Relaxed structures: amorphous Hf89Al11 oxynitride with 7% N

A learned potential made each cell by melting and quenching, and DFT then relaxed it at 0 K.

A cell of the glass, with its volume free (Al4Hf30N4O60), relaxed in r2SCAN+rVV10:
98
Lattice="10.5746 0 0 0 10.5746 0 0 0 10.5746" pbc="T T T"
O 8.462 8.947 0.032
O 5.311 10.022 0.046
O 1.694 0.241 0.241
O 7.284 1.265 0.201
N 2.459 5.244 0.673
O 0.247 3.273 0.921
O 7.648 6.005 0.913
O 5.463 7.401 0.876
O 2.886 8.416 0.924
O 9.668 0.746 0.979
O 10.412 6.004 1.032
Hf 5.336 1.067 1.163
O 4.983 4.45 1.213
O 0.235 8.658 1.195
O 8.256 3.4 1.404
Hf 8.958 7.536 1.492
Hf 1.622 6.984 1.816
Hf 2.196 10.04 2.087
O 3.731 0.647 2.232
Hf 6.757 4.449 2.237
Hf 8.252 1.123 2.397
O 6.354 2.387 2.491
O 6.524 10.507 2.454
Hf 10.222 4.297 2.607
Al 5.465 7.281 2.64
Hf 3.265 4.482 2.702
O 7.39 7.846 2.872
O 3.758 6.446 2.99
O 1.433 5.354 3.069
O 9.61 2.359 3.222
O 8.491 5.001 3.292
O 9.831 7.299 3.396
N 1.83 8.367 3.433
O 8.887 10.055 3.441
O 0.914 0.23 3.502
O 2.325 2.85 3.737
O 6.203 5.945 3.706
O 5.088 8.516 3.883
Al 5.751 2.143 4.149
N 4.851 3.792 4.071
Hf 6.894 9.505 4.141
Hf 10.544 9.054 4.18
Hf 0.547 1.98 4.466
Hf 8.11 6.521 4.545
O 7.269 1.323 4.641
O 0.129 4.022 4.626
Hf 3.314 7.769 4.801
O 4.615 1.227 5.124
Al 5.513 5.07 5.317
O 8.185 8.361 5.41
Hf 3.415 2.832 5.623
O 9.685 1.186 5.998
O 7.185 5.296 5.953
O 4.504 6.408 6.001
N 3.155 9.395 5.987
O 6.316 10.004 6.033
O 2.583 4.556 6.135
O 1.613 1.955 6.182
Hf 0.682 5.209 6.175
O 9.513 6.277 6.222
O 1.895 6.997 6.207
O 0.125 8.977 6.157
Hf 7.747 0.916 6.623
O 5.053 3.817 6.61
Hf 4.564 10.552 6.801
O 10.075 3.774 7.071
Hf 9.167 8.113 7.321
O 7.485 2.797 7.36
O 3.773 1.786 7.535
Hf 1.818 8.917 7.455
Hf 0.171 1.902 7.613
Hf 8.318 4.686 7.616
Hf 3.331 5.833 7.633
O 8.208 9.788 7.799
O 6.164 0.859 8.165
O 1.303 5.416 8.226
O 1.166 0.189 8.294
Hf 5.493 2.937 8.347
O 8.216 6.644 8.446
O 2.839 7.599 8.581
O 0.022 8.469 8.738
O 3.578 9.99 8.654
O 3.796 4.139 8.851
O 9.406 1.096 8.976
O 6.638 4.565 9.023
O 6.125 8.349 8.974
O 1.34 2.722 9.151
Hf 2.764 1.244 9.33
O 9.409 4.187 9.428
O 4.661 6.305 9.397
Hf 7.07 10.081 9.538
Hf 6.675 6.513 9.793
Hf 0.836 4.636 10.034
Hf 4.229 8.351 9.974
O 4.453 2.048 10.159
Hf 10.465 9.993 10.153
Al 4.015 4.953 10.397
Hf 9.148 2.498 10.486

A cell of the glass, with its volume free (Al3Hf31N5O59), relaxed in r2SCAN+rVV10:
98
Lattice="10.618 0 0 0 10.618 0 0 0 10.618" pbc="T T T"
Hf 9.031 3.361 0.038
Hf 7.395 6.766 0.26
Hf 4.263 5.193 0.353
O 3.188 2.139 0.467
O 3.673 9.597 0.675
O 5.992 0.851 0.815
O 5.446 3.641 0.938
O 10.51 2.487 1.137
Hf 0.799 6.212 1.198
Hf 5.586 9.562 1.266
N 1.417 0.298 1.403
O 8.953 0.11 1.52
O 0.553 8.307 1.45
O 9.552 5.427 1.701
O 8.065 3.024 1.813
O 8.4 7.885 1.866
Hf 1.839 2.287 1.983
O 6.853 5.754 1.985
O 1.243 4.353 2.139
O 4.099 5.257 2.377
Hf 2.399 9.162 2.352
Hf 9.797 9.227 2.63
O 2.151 7.047 2.657
O 4.577 8.35 2.741
Hf 9.932 3.651 2.843
Hf 7.7 1.204 2.867
Hf 5.823 4.23 2.894
O 6.334 10.23 3.107
Hf 8.336 6.412 3.29
O 5.939 2.238 3.476
O 3.104 2.39 3.661
O 0.66 2.327 3.75
O 0.959 9.58 3.781
Hf 3.261 6.157 4.112
O 3.5 10.172 4.132
N 8.688 2.501 4.185
O 9.806 5.156 4.232
N 8.903 10.348 4.226
O 7.234 4.949 4.347
O 9.644 7.735 4.262
O 6.887 7.451 4.366
Hf 5.493 8.99 4.455
Hf 4.557 1.394 4.643
O 4.838 4.902 4.668
O 1.811 5.021 4.932
Hf 10.026 1.227 5.042
Al 6.092 6.099 5.317
Hf 1.934 3.027 5.445
O 4.66 7.311 5.398
O 2.203 7.499 5.463
Al 9.091 8.984 5.538
Hf 0.255 6.483 5.573
Hf 8.465 3.988 5.703
Hf 1.757 9.6 5.653
O 1.364 0.994 5.927
O 5.355 10.565 5.879
O 10.499 3.241 6
O 3.94 2.605 6.129
O 6.736 2.848 6.278
O 8.977 5.932 6.404
N 0.062 8.665 6.533
O 7.703 8.896 6.537
O 9.296 1.154 6.922
O 6.285 5.484 6.94
O 3.216 9.548 7.051
O 3.563 5.489 7.222
Hf 5.082 3.972 7.31
Hf 3.764 7.54 7.298
O 1.81 3.402 7.521
O 0.507 6.009 7.524
Al 4.831 10.302 7.64
O 8.725 3.675 7.748
Hf 7.58 1.8 7.855
Hf 10.612 2.52 8.01
O 5.317 8.569 8.051
O 6.501 0.213 8.296
Hf 9.217 5.563 8.436
Hf 7.396 8.969 8.471
Hf 2.061 5.11 8.609
O 2.299 7.318 8.6
Hf 0.351 8.176 8.631
O 6.16 2.954 8.781
O 4.111 0.75 8.938
O 8.037 7.126 8.87
O 3.981 4.074 9.236
O 9.314 9.486 9.204
O 0.966 1.342 9.298
O 0.013 4.118 9.38
N 8.915 1.732 9.523
O 1.197 9.542 9.68
O 10.432 6.699 9.937
O 8.018 4.973 10.056
Hf 2.525 0.31 10.183
Hf 5.057 2.151 10.248
Hf 10.142 0.296 10.433
O 5.472 6.545 10.388
O 2.306 5.603 10.602
O 6.788 8.769 10.556

A cell of the glass, with its volume free (Al4Hf30N4O60), relaxed in r2SCAN+rVV10:
98
Lattice="10.5131 0 0 0 10.5131 0 0 0 10.5131" pbc="T T T"
N 4.454 6.025 0.006
O 0.382 7.161 0.055
O 2.602 1.045 0.319
O 1.917 4.812 0.297
O 8.4 10.092 0.369
Hf 6.519 5.755 0.489
O 8.591 5.268 0.631
O 8.072 2.297 0.658
Hf 1.302 2.627 0.732
O 10.393 1.228 0.902
O 0.766 9.354 0.906
Hf 4.217 10.475 1.004
O 5.767 9.124 1.083
O 7.545 7.531 1.204
Hf 9.573 8.204 1.181
O 5.89 1.197 1.473
O 6.348 3.942 1.496
Hf 3.493 6.324 1.778
N 0.1 4.001 1.923
Hf 7.845 0.714 2.014
Hf 8.586 3.767 2.071
Al 0.585 0 2.217
O 5.592 6.251 2.49
O 1.669 6.592 2.602
O 3.848 8.121 2.598
O 1.436 1.531 2.717
O 3.466 4.583 2.834
O 9.399 9.925 2.763
O 9.718 7.23 2.881
O 3.88 0.16 3.006
Hf 5.912 8.286 3.031
O 8.675 2.058 3.273
Hf 1.32 4.753 3.347
Hf 5.559 4.327 3.445
O 1.358 9.3 3.38
O 6.882 10.175 3.451
N 7.756 4.635 3.838
Al 0.759 7.599 3.921
O 6.112 2.476 4.022
Al 3.077 9.028 4.001
O 7.493 7.875 4.287
Hf 5.225 0.683 4.482
Hf 8.74 6.309 4.585
Hf 1.758 1.401 4.666
O 0.262 5.84 4.686
O 4.879 9.062 4.653
O 1.763 3.463 4.787
Hf 8.698 9.683 4.806
O 3.737 2.012 4.924
O 2.285 7.574 4.981
Hf 8.007 2.852 5.155
O 10.399 0.352 5.274
O 4.859 4.835 5.274
O 9.866 8.065 5.343
O 2.605 10.185 5.445
O 7.498 0.802 5.617
O 9.629 3.62 5.992
Hf 3.474 3.659 6.04
O 4.997 0.38 6.595
O 7.99 6.241 6.62
O 6.855 3.427 6.665
O 1.652 1.954 6.775
Al 3.633 9.763 6.806
Hf 2.155 6.875 6.86
O 8.308 9.299 6.971
O 2.076 4.807 7.124
O 3.805 8.047 7.082
Hf 0.642 0.135 7.22
Hf 6.804 0.131 7.435
O 0.73 8.212 7.542
Hf 0.29 3.503 7.582
Hf 6.474 5.09 7.57
Hf 9.304 7.513 7.575
O 9.859 1.654 7.754
O 4.156 3.055 7.796
O 4.559 5.688 7.847
N 2.49 10.245 8.183
O 10.215 5.54 8.286
O 5.879 9.167 8.517
O 7.368 1.279 8.926
Hf 3.272 1.522 8.865
O 2.465 6.892 8.917
Hf 4.486 7.531 8.995
O 10.496 10.176 9.077
O 1.884 2.963 9.165
O 6.52 6.876 9.227
Hf 3.347 4.637 9.286
O 6.658 4.273 9.379
O 8.861 8.004 9.416
Hf 1.534 8.782 9.638
O 4.957 0.812 9.694
Hf 9.317 1.273 9.682
O 10.133 3.243 9.714
Hf 7.096 8.749 10.083
Hf 6.084 2.466 10.356
O 4.199 3.196 10.368
Hf 10.439 5.25 10.351
O 3.455 8.829 10.355

A cell of the glass, with its volume free (Al3Hf31N5O59), relaxed in r2SCAN+rVV10:
98
Lattice="10.6877 0 0 0 10.6877 0 0 0 10.6877" pbc="T T T"
Hf 1.984 10.158 0.139
O 6.875 5.395 0.291
Hf 10.292 4.203 0.468
O 4.547 6.683 0.571
N 8.423 9.486 0.571
O 1.378 5.249 0.695
Hf 9.099 0.686 0.791
O 3.514 3.843 0.798
O 2.837 1.044 0.997
Hf 7.786 7.268 0.956
O 5.483 0.26 1.066
O 5.96 3.154 1.179
O 9.425 6.063 1.187
Hf 2.622 6.906 1.171
O 8.842 2.982 1.311
O 2.934 8.86 1.519
O 0.651 2.602 1.596
Hf 5.271 5.139 1.614
Hf 4.546 1.86 1.715
O 0.946 10.419 2.014
Al 1.657 1.319 2.401
O 6.315 6.77 2.395
Hf 2.013 4.158 2.453
O 1.116 7.419 2.513
O 8.979 0.839 2.811
N 3.366 5.692 2.77
O 10.589 4.568 2.9
O 2.978 2.468 3.051
N 8.48 7.802 3.115
Hf 10.17 6.607 3.222
Hf 9.776 2.703 3.26
Hf 1.996 9.156 3.362
O 5.428 1.434 3.538
O 5.64 4.348 3.525
Hf 8.831 9.723 3.702
O 2.969 0.197 4.049
O 0.679 1.738 3.99
O 6.804 9.798 4.107
Hf 6.465 7.754 4.181
O 4.497 8.667 4.219
O 0.084 9.211 4.194
Hf 6.406 2.856 4.583
O 8.383 3.103 4.596
O 1.995 4.109 4.59
Hf 3.978 4.998 4.674
Hf 4.972 10.554 4.842
O 0.132 6.333 5.057
Hf 2.357 1.989 5.244
O 5.2 6.482 5.223
O 2.12 8.47 5.276
O 4.234 3.118 5.47
O 9.134 10.14 5.658
O 6.533 1.176 6.054
Hf 3.833 7.748 6.149
O 7.26 7.953 6.06
O 2.903 5.925 6.195
O 6.363 3.827 6.332
Hf 1.046 5.01 6.251
Hf 0.455 9.326 6.252
O 1.321 0.436 6.431
O 3.822 1.064 6.493
O 4.853 9.48 6.622
O 1.303 2.939 6.79
O 9.767 4.735 6.781
Hf 8.155 0.354 7.054
Hf 5.063 2.536 7.438
Hf 8.087 3.821 7.355
O 9.158 2.04 7.499
O 7.693 5.807 7.733
O 2.413 8.623 7.669
O 10.508 7.937 7.758
O 10.126 10.448 7.918
O 4.958 7.267 8.028
Hf 6.944 7.621 7.958
Hf 3.603 10.349 8.016
Hf 0.544 1.586 8.155
N 1.068 5.645 8.344
O 3.755 3.592 8.43
Hf 9.691 5.967 8.428
O 7.672 9.647 8.407
O 5.272 0.74 8.691
O 6.631 3.123 8.672
Al 1.53 7.444 8.686
O 2.114 0.572 9.014
N 9.088 4.273 9.511
O 8.655 7.383 9.543
Hf 9.71 9.166 9.463
O 0.931 3.117 9.622
Hf 2.425 4.447 9.581
O 2.852 6.767 9.716
Al 4.526 7.636 9.751
O 3.914 9.379 9.814
O 6.252 8.209 10.09
O 0.873 8.456 10.098
Hf 6.318 10.311 10.151
O 10.63 0.308 10.285
O 7.658 1.279 10.252
Hf 7.387 3.46 10.472

A cell of the glass, with its volume free (Al5Hf31N5O62), relaxed in r2SCAN+rVV10:
103
Lattice="10.741 0 0 0 10.741 0 0 0 10.741" pbc="T T T"
N 1.563 0.215 0.041
O 10.46 5.019 0.026
O 7.471 5.026 0.078
Hf 2.827 1.866 0.17
O 9.255 8.105 0.287
O 4.724 2.958 0.477
Hf 3.43 6.696 0.479
O 10.032 2.475 0.876
O 5.27 5.718 1.085
Hf 10.529 6.763 1.146
O 7.521 2.13 1.164
O 1.579 7.662 1.174
Hf 2.553 9.484 1.201
O 6.764 9.941 1.214
O 2.802 4.942 1.392
Hf 0.796 3.874 1.502
O 9.633 10.736 1.545
O 3.664 0.488 1.648
Hf 5.746 1.296 1.611
O 4.207 8.323 1.602
Al 7.085 5.828 1.754
Hf 8.514 9.071 2.024
O 2 2.405 2.067
O 8.851 5.836 2.208
Hf 4.481 4.321 2.433
O 6.976 7.592 2.387
Hf 8.971 1.714 2.621
O 0.632 5.593 2.585
O 10.15 8.047 2.839
O 6.521 4.525 2.875
Hf 5.59 8.957 3.026
O 4.583 2.41 3.232
O 10.099 3.402 3.18
O 5.774 0.183 3.305
N 1.926 9.877 3.3
Hf 2.685 1.037 3.47
O 8.269 10.255 3.567
O 7.433 2.243 3.918
Hf 9.858 5.375 3.929
Al 0.686 8.681 3.861
O 4.028 5.486 3.971
O 10.146 1.133 4.226
O 4.21 8.172 4.311
Al 7.153 3.967 4.502
O 3.878 0.302 4.936
O 1.611 7.489 4.921
Hf 5.677 1.468 5.001
O 1.719 1.965 5.009
O 0.762 4.599 4.991
O 6.483 8.786 4.98
O 7.013 5.673 5.127
Hf 10.619 2.758 5.432
O 8.848 4.094 5.363
Hf 2.568 5.439 5.365
O 10.55 9.222 5.36
Hf 9.042 10.612 5.364
O 9.576 6.588 5.514
Hf 5.535 6.972 5.452
Hf 3.011 9.285 5.597
O 5.94 3.411 5.663
O 7.082 0.43 6.026
O 3.383 3.731 6.044
O 9.451 1.523 6.578
Hf 0.195 7.576 6.593
N 4.144 6.094 6.687
O 2.152 0.036 6.858
O 4.739 1.554 6.897
Hf 2.694 1.985 6.857
Al 4.945 4.33 6.896
O 4.506 8.813 6.903
Hf 8.2 5.685 6.961
O 7.001 7.348 6.973
Hf 6.497 9.298 7.019
O 1.384 5.939 7.224
O 1.898 8.471 7.34
O 8.614 9.731 7.297
O 1.02 3.077 7.388
O 6.502 4.985 7.876
O 9.585 7.109 8.044
Hf 8.2 1.157 8.127
Hf 3.103 7.052 8.271
O 6.36 0.11 8.397
O 9.41 4.54 8.423
O 4.436 3.663 8.524
Hf 5.226 1.758 8.841
Hf 0.726 4.566 8.803
Hf 2.014 10.062 8.843
O 3.102 1.291 8.932
N 7.094 2.665 9.104
Hf 8.924 8.682 9.083
O 10.719 9.776 9.069
O 9.741 1.984 9.173
O 6.92 8.606 9.249
O 4.587 6.351 9.527
O 2.037 5.981 9.647
Hf 5.714 4.724 9.785
N 3.008 8.621 9.852
O 8.388 10.644 9.864
Al 6.599 10.108 10.148
Hf 8.678 3.479 10.218
O 1.537 3.269 10.276
O 5.284 0.539 10.502
Hf 10.309 0.601 10.527
